Relaxed surfaces of ScAl2B6 (P6/mmm)

Miller indices refer to the conventional cell with roughly a = 3.0 Å, c = 10.1 Å. A slab's termination, or an adsorbate's site, needn't be the most stable one. Unless it was free, the lattice is the bulk crystal's, which may come from another functional.

A (0001) slab (2 Al, 6 B and 1 Sc atoms), relaxed in RPBE with the first 5 atoms held:
9
Lattice="3.0581 0 0 -1.5291 2.6484 0 0 0 23.3962" pbc="T T F"
B 1.529 0.883 6.288
B 0 1.766 6.288
Al 0 0 7.802
B 1.529 0.883 9.467
B 0 1.766 9.467
Sc 0 0 11.254
B 1.529 0.883 13.065
B 0 1.766 13.065
Al 0 0 14.689

A (0001) slab with O added as an adsorbate (8 Al, 24 B, 1 O and 4 Sc atoms), relaxed in RPBE with the first 20 atoms held:
37
Lattice="6.1163 0 0 -3.0581 5.2969 0 0 0 23.3962" pbc="T T F"
B 1.529 0.883 6.288
B 4.587 0.883 6.288
B 0 1.766 6.288
B 3.058 1.766 6.288
B 0 3.531 6.288
B 3.058 3.531 6.288
B -1.529 4.414 6.288
B 1.529 4.414 6.288
Al 0 0 7.802
Al 3.058 0 7.802
Al -1.529 2.648 7.802
Al 1.529 2.648 7.802
B 1.529 0.883 9.467
B 4.587 0.883 9.467
B 0 1.766 9.467
B 3.058 1.766 9.467
B 0 3.531 9.467
B 3.058 3.531 9.467
B -1.529 4.414 9.467
B 1.529 4.414 9.467
Sc 0 0.006 11.253
Sc 3.058 0 11.341
Sc -1.524 2.645 11.253
Sc 1.524 2.645 11.253
B -0.001 1.765 12.989
B 1.516 0.889 13.088
B 4.599 0.89 13.088
B 3.058 1.784 13.088
B -0.001 3.516 13.088
B 3.058 3.531 13.059
B -1.546 4.404 13.089
B 1.545 4.404 13.09
Al -0.001 0.062 14.733
Al -1.474 2.613 14.738
Al 1.472 2.613 14.735
Al 0 5.294 14.673
O -0.001 1.76 15.66

A (0001) slab with O added as an adsorbate (8 Al, 24 B, 1 O and 4 Sc atoms), relaxed in RPBE with the first 20 atoms held:
37
Lattice="6.1163 0 0 -3.0581 5.2969 0 0 0 23.3962" pbc="T T F"
B 1.529 0.883 6.288
B 4.587 0.883 6.288
B 0 1.766 6.288
B 3.058 1.766 6.288
B 0 3.531 6.288
B 3.058 3.531 6.288
B -1.529 4.414 6.288
B 1.529 4.414 6.288
Al 0 0 7.802
Al 3.058 0 7.802
Al -1.529 2.648 7.802
Al 1.529 2.648 7.802
B 1.529 0.883 9.467
B 4.587 0.883 9.467
B 0 1.766 9.467
B 3.058 1.766 9.467
B 0 3.531 9.467
B 3.058 3.531 9.467
B -1.529 4.414 9.467
B 1.529 4.414 9.467
Sc -1.533 2.655 11.242
Sc -3.055 5.291 11.242
Sc 3.061 0.002 11.3
Sc 1.526 2.647 11.3
B 3.061 3.533 13.035
B -1.532 4.412 13.035
B 1.52 0.869 13.091
B 4.599 0.89 13.053
B -0.012 1.759 13.053
B 3.067 1.78 13.091
B -0.017 3.531 13.091
B 1.546 4.414 13.091
Al 3.174 0.067 14.703
Al 1.413 2.582 14.703
Al -1.57 2.719 14.72
Al -3.017 5.226 14.72
O -2.294 3.973 15.79
